Relaxed surfaces of AgSbS2 (C2/c)

Miller indices refer to the conventional cell with roughly a = 12.7 Å, b = 4.5 Å, c = 13.2 Å, beta = 99.0°. A slab's termination, or an adsorbate's site, needn't be the most stable one. Unless it was free, the lattice is the bulk crystal's, which may come from another functional.

A (101) slab (24 Ag, 48 S and 24 Sb atoms), relaxed in r2SCAN+rVV10:
96
Lattice="8.9296 0 0 0 19.7735 0 0 0 27.0284" pbc="T T F"
S 3.858 9.445 7.856
S 8.55 9.613 7.903
S 2.81 19.311 7.886
S 7.107 19.516 7.855
Ag 8.527 17.606 8.124
Ag 7.222 7.626 8.161
Sb 0.024 1.487 8.291
Sb 4.28 1.499 8.26
Sb 2.398 11.405 8.262
Sb 6.685 11.356 8.282
S 7.434 3.241 9.046
S 4.09 13.011 9.026
S 2.614 3.104 9.074
S 8.184 13.108 9.072
Ag 3.961 5.027 9.329
Ag 2.769 14.952 9.315
Ag 8.808 5.194 9.377
Ag 6.792 15.057 9.371
S 5.208 16.861 9.513
S 5.594 6.717 9.601
S 1.469 6.982 9.587
S 1.095 16.6 9.636
Sb 4.251 8.743 10.191
Sb 2.428 18.636 10.232
Sb 0.104 8.872 10.333
Sb 6.601 18.713 10.272
S 6.112 10.428 10.537
S 0.562 0.549 10.561
S 4.915 0.805 10.578
S 1.81 10.718 10.602
Ag 6.773 2.609 11.381
Ag 8.844 12.489 11.416
Ag 2.166 2.453 11.519
Ag 4.519 12.379 11.467
S 0.584 4.438 12.174
S 5.024 4.419 12.19
S 1.658 14.297 12.202
S 6.131 14.337 12.162
Sb 4.392 16.117 12.446
Sb 2.307 6.239 12.475
Sb 6.721 6.242 12.463
Sb 8.901 16.128 12.497
S 5.927 17.917 13.204
S 0.783 8.027 13.287
S 5.194 8.015 13.255
S 1.487 17.9 13.326
Ag 0 0 13.514
Ag 4.465 0 13.514
Ag 6.648 9.905 13.456
Ag 2.282 9.869 13.573
S 7.443 1.874 13.702
S 8.147 11.746 13.742
S 3.003 1.856 13.825
S 3.736 11.758 13.773
Sb 0.028 3.645 14.532
Sb 4.538 3.657 14.582
Sb 2.209 13.532 14.565
Sb 6.623 13.535 14.554
S 7.271 5.476 14.826
S 3.905 15.354 14.838
S 2.799 5.437 14.867
S 8.345 15.336 14.854
Ag 6.764 17.32 15.509
Ag 0.085 7.284 15.612
Ag 4.411 7.395 15.562
Ag 2.156 17.164 15.648
S 7.12 9.055 16.427
S 2.818 9.345 16.491
S 4.015 18.969 16.45
S 8.368 19.224 16.467
Sb 8.825 10.902 16.695
Sb 2.329 1.06 16.756
Sb 6.501 1.137 16.796
Sb 4.679 11.03 16.837
S 7.834 3.173 17.393
S 7.46 12.791 17.441
S 3.336 13.056 17.427
S 3.722 2.912 17.515
Ag 2.137 4.717 17.658
Ag 6.16 4.821 17.714
Ag 0.122 14.579 17.652
Ag 4.969 14.747 17.699
S 0.746 6.666 17.956
S 4.84 6.762 18.002
S 1.495 16.533 17.982
S 6.316 16.669 17.955
Sb 2.244 8.418 18.747
Sb 8.905 18.286 18.737
Sb 6.531 8.369 18.766
Sb 4.65 18.274 18.768
Ag 0.403 2.167 18.905
Ag 1.707 12.147 18.867
S 6.12 0.462 19.142
S 0.38 10.16 19.126
S 1.823 0.257 19.174
S 5.072 10.329 19.172

A (101) slab (12 Ag, 24 S and 12 Sb atoms), relaxed in r2SCAN+rVV10 with the first 16 atoms held:
48
Lattice="4.4648 0 0 0 19.7735 0 0 0 26.2622" pbc="T T F"
Ag 2.319 2.553 11.409
Ag 4.378 12.44 11.409
S 0.656 4.434 12.176
S 1.576 14.321 12.176
Sb 2.376 6.237 12.488
Sb 4.321 16.124 12.488
S 0.818 7.977 13.281
S 1.415 17.863 13.281
Ag 0 0 13.514
Ag 2.232 9.887 13.514
S 3.05 1.91 13.748
S 3.647 11.797 13.748
Sb 0.144 3.649 14.54
Sb 2.088 13.536 14.54
S 2.888 5.453 14.853
S 3.809 15.339 14.853
S 4.163 9.542 7.936
S 2.534 19.429 7.936
Sb 4.254 1.484 8.248
Ag 2.696 7.681 8.171
Sb 2.443 11.371 8.248
Ag 4.001 17.567 8.171
S 2.628 3.147 8.971
S 4.07 13.034 8.971
Ag 3.93 5.087 9.423
Ag 2.767 14.974 9.423
S 1.152 6.757 9.679
S 1.081 16.644 9.679
Sb 0.069 8.865 10.522
Sb 2.163 18.751 10.522
S 0.358 0.737 10.595
S 1.875 10.624 10.595
Ag 4.455 7.357 15.688
Ag 2.243 17.244 15.688
S 2.86 9.293 16.383
S 3.838 19.18 16.383
Sb 2.121 1.257 16.814
Sb 0.112 11.144 16.814
S 3.73 3.021 17.356
S 2.967 12.908 17.356
Ag 2.284 4.898 17.657
Ag 4.414 14.785 17.657
S 0.77 6.718 17.978
S 1.462 16.605 17.978
Sb 2.253 8.544 18.699
Sb 4.444 18.431 18.699
S 1.627 0.475 19.091
S 0.605 10.362 19.091

A (102) slab (16 Ag, 32 S and 16 Sb atoms), relaxed in r2SCAN+rVV10 with the first 32 atoms held:
64
Lattice="4.4648 0 0 0 30.5196 0 0 0 23.1868" pbc="T T F"
S 3.647 11.404 9.927
S 0.818 26.663 9.927
S 3.809 15.113 10.012
S 0.656 30.373 10.012
Ag 2.319 1.873 10.23
Ag 2.232 9.503 10.23
Sb 2.088 13.294 10.209
Ag 2.145 17.133 10.23
Ag 2.232 24.763 10.23
Sb 2.376 28.554 10.209
Sb 2.376 5.712 10.25
Sb 2.088 20.972 10.25
S 0.656 3.893 10.447
S 3.809 19.153 10.447
S 0.818 7.603 10.532
S 3.647 22.863 10.532
S 3.05 1.9 12.655
S 2.888 5.61 12.74
S 1.415 17.16 12.655
S 1.576 20.87 12.74
Sb 0.144 3.791 12.937
Sb 4.321 19.051 12.937
Ag 0 0 12.957
Ag 0.087 7.63 12.957
Sb 0.144 11.469 12.977
Ag 0 15.26 12.957
Ag 4.378 22.89 12.957
Sb 4.321 26.729 12.977
S 2.888 9.65 13.175
S 1.576 24.909 13.175
S 3.05 13.359 13.259
S 1.415 28.619 13.259
S 1.48 9.052 6.797
S 2.985 24.312 6.797
S 1.422 5.55 7.315
S 3.043 20.81 7.315
Ag 4.411 3.711 7.628
Sb 4.374 15.225 7.563
Ag 0.054 18.971 7.628
Sb 0.091 30.484 7.563
S 1.594 13.356 7.739
S 2.871 28.616 7.739
S 2.983 1.808 7.804
Sb 0.03 7.472 7.753
S 1.482 17.067 7.804
Sb 4.435 22.732 7.753
Ag 0.624 10.958 7.951
Ag 3.84 26.218 7.951
Ag 1.608 13.805 15.235
Ag 2.857 29.065 15.235
Sb 2.263 2.031 15.434
S 0.751 7.696 15.383
S 0.639 11.407 15.448
Sb 2.202 17.291 15.434
S 3.714 22.955 15.383
S 3.826 26.667 15.448
Ag 2.179 5.792 15.559
Sb 2.324 9.538 15.624
Ag 2.286 21.052 15.559
Sb 2.141 24.798 15.624
S 3.654 3.953 15.872
S 0.811 19.213 15.872
S 3.712 0.451 16.39
S 0.752 15.711 16.39

A (31-2) slab (16 Ag, 32 S and 16 Sb atoms), relaxed in r2SCAN+rVV10 with the first 32 atoms held:
64
Lattice="9.2428 0 0 1.3248 13.8636 0 0 0 24.1679" pbc="T T F"
S 8.034 2.966 10.124
S 2.58 4.561 10.1
S 2.44 13.801 10.105
S 4.671 1.607 10.291
Sb 4.971 4.123 10.522
Sb 6.992 0.687 10.558
Ag 1.319 2.418 10.577
Ag 8.519 5.904 10.634
Ag 4.56 12.835 10.634
Sb 2.824 7.685 10.745
Ag 6.476 9.39 10.69
Sb 10.046 11.121 10.709
S 3.124 10.2 10.977
S 9.004 8.841 11.143
S 5.215 7.246 11.167
S 6.679 11.87 11.162
S 7.123 0.966 13.006
S 4.799 3.994 13.025
S 8.588 5.589 13.001
S 1.435 2.635 13.191
Sb 1.735 5.151 13.422
Ag 0 0 13.534
Sb 3.757 1.715 13.459
Ag 7.326 3.446 13.477
Ag 5.284 6.932 13.534
Sb 8.832 8.713 13.646
Ag 3.241 10.418 13.591
Sb 6.811 12.149 13.609
S 9.132 11.228 13.877
S 5.769 9.869 14.043
S 1.98 8.274 14.068
S 3.444 12.898 14.063
S 5.839 7.491 6.012
S 2.561 1.423 6.641
S 6.316 3.718 6.757
Sb 4.104 9.097 6.783
S 8.136 0.684 7.215
Sb 2.485 13.525 7.622
Ag 4.75 2.03 7.747
Sb 8.545 3.049 7.685
Sb 6.058 6.011 7.922
Ag 2.252 3.313 8.08
S 8.477 6.172 8.242
S 2.858 7.492 8.248
Ag 9.561 8.354 8.21
Ag 7.565 10.492 8.16
S 9.907 10.805 8.269
S 5.23 10.484 8.36
S 8.573 2.352 15.808
S 3.895 2.03 15.898
S 1.702 5.344 15.92
S 5.326 6.664 15.926
Ag 6.238 2.343 16.008
Ag 4.242 4.482 15.958
Ag 2.308 9.523 16.087
Sb 7.745 6.824 16.246
Ag 9.052 10.806 16.42
Sb 5.258 9.787 16.483
Sb 3.4 13.174 16.546
S 5.666 12.152 16.952
Sb 0.456 3.738 17.385
S 7.487 9.117 17.411
S 1.998 11.412 17.527
S 7.964 5.344 18.156

A (110) slab (12 Ag, 24 S and 12 Sb atoms), relaxed in r2SCAN+rVV10:
48
Lattice="6.7499 0 0 -1.9825 13.0853 0 0 0 28.7979" pbc="T T F"
S 3.137 9.652 7.102
Ag 1.026 8.789 7.662
S -0.838 7.468 8.167
Sb 3.871 8.546 9.033
Sb 4.851 1.505 9.296
S 1.541 12.467 9.55
S 2.961 2.851 10.141
Ag 0.389 6.76 10.058
S 4.769 10.749 10.163
Ag 1.433 0.03 10.621
Sb 3.846 5.058 11.007
S 6.235 1.332 11.304
S 1.607 9.335 11.396
Sb 2.854 11.511 11.51
S 1.599 5.677 11.797
Ag 0.264 3.604 12.196
Ag -0.785 9.916 12.293
S 4.759 7.686 12.555
Sb 3.56 1.755 13.201
S 4.63 4.066 13.168
Sb 2.516 8.189 13.436
S -0.009 12.006 13.557
S 1.503 2.687 14.335
Ag 0 0 14.399
Ag -0.991 6.543 14.399
S 3.264 10.398 14.463
S 4.776 1.079 15.241
Sb 2.251 4.896 15.362
S 0.137 9.019 15.63
Sb 1.207 11.33 15.597
S 0.008 5.4 16.243
Ag 5.552 3.169 16.505
Ag 4.504 9.482 16.602
S 3.169 7.408 17.001
Sb 1.914 1.574 17.288
S 3.16 3.75 17.402
S -1.468 11.754 17.494
Sb 0.921 8.027 17.791
Ag 3.335 13.056 18.177
S -0.002 2.336 18.634
Ag 4.379 6.326 18.74
S 1.806 10.234 18.657
S 3.226 0.619 19.248
Sb -0.084 11.581 19.502
Sb 0.897 4.54 19.765
S 5.606 5.618 20.631
Ag 3.741 4.297 21.136
S 1.631 3.434 21.696

A (111) slab (24 Ag, 48 S and 24 Sb atoms), relaxed in r2SCAN+rVV10:
96
Lattice="13.4998 0 0 -0.5059 13.9583 0 0 0 26.2333" pbc="T T F"
S 1.991 5.828 7.231
Sb 4.347 6.199 7.864
Sb 10.821 6.401 7.937
Ag 1.439 7.984 7.942
S 4.513 11.416 8.179
S 11.299 11.527 8.208
S 1.479 13.406 8.243
S 8.202 13.449 8.163
S 8.436 6.532 8.323
Sb 3.261 1.668 8.548
Sb 10.002 1.641 8.609
Ag 0.392 4.742 8.715
Ag 7.198 4.597 9.046
S 8.316 9.837 8.984
S 4.749 4.215 9.14
S 11.505 4.421 9.126
Ag 5.957 13.355 9.107
Ag 12.717 13.448 9.146
S 1.354 9.818 9.418
Sb 9.501 11.947 9.725
Sb 2.873 11.997 9.768
S 1.374 2.567 9.94
S 4.562 7.855 9.874
S 11.442 7.992 9.876
Ag 5.955 10.24 9.866
S 8.148 2.457 10.089
Ag 12.473 10.579 10.166
S 4.705 0.782 10.303
S 11.486 0.823 10.339
Sb 9.025 8.195 10.672
Sb 2.274 8.142 11.039
Ag 5.77 6.255 11.249
Ag 12.476 6.295 11.278
Sb 2.337 4.324 11.479
Sb 9.097 4.296 11.583
Ag 12.266 2.597 11.898
S 6.717 11.754 11.88
Ag 5.648 2.369 12.034
S 0.013 11.786 12.142
Sb 2.051 0.439 12.343
S 9.949 9.984 12.326
S 3.246 9.9 12.484
Sb 8.893 0.445 12.563
S 0.112 4.611 12.565
S 6.834 4.565 12.586
S 6.801 8.332 12.973
Ag 4.785 12.539 13.004
S 3.213 2.635 13.113
S 0.078 8.36 13.12
Ag 11.5 12.415 13.229
S 9.99 2.663 13.26
S 9.957 6.43 13.647
S 0.045 1.095 13.749
S 3.178 6.384 13.668
Sb 7.898 10.55 13.671
S 6.841 1.011 13.908
Sb 1.239 10.556 13.89
S 2.772 13.167 14.091
Ag 11.142 8.626 14.199
Ag 4.524 8.398 14.335
S 9.567 13.199 14.353
Sb 7.693 6.699 14.65
Sb 0.953 6.671 14.755
Ag 4.314 4.7 14.956
Ag 11.02 4.74 14.984
Sb 1.017 2.853 15.194
Sb 7.765 2.8 15.561
S 5.304 10.172 15.894
S 12.085 10.213 15.93
Ag 4.317 0.416 16.067
S 8.642 8.538 16.145
S 1.917 8.428 16.293
Ag 10.835 0.755 16.367
S 5.348 3.003 16.357
S 12.228 3.14 16.36
Sb -0.089 12.956 16.465
Sb 6.783 13.006 16.509
S 1.937 1.177 16.815
S 5.285 6.574 17.108
S 12.042 6.78 17.094
Ag 3.568 11.506 17.087
Ag 10.328 11.598 17.127
S 8.475 1.158 17.249
Ag 9.593 6.398 17.187
Ag 2.898 6.253 17.518
Sb 6.788 9.354 17.624
Sb 0.03 9.327 17.686
S 8.354 4.463 17.911
S 1.306 11.547 17.991
S 4.986 13.427 18.025
S 8.083 11.504 18.071
S 11.772 13.537 18.055
Ag 1.852 3.011 18.291
Sb 5.97 4.594 18.296
Sb 12.443 4.796 18.369
S 1.3 5.167 19.003
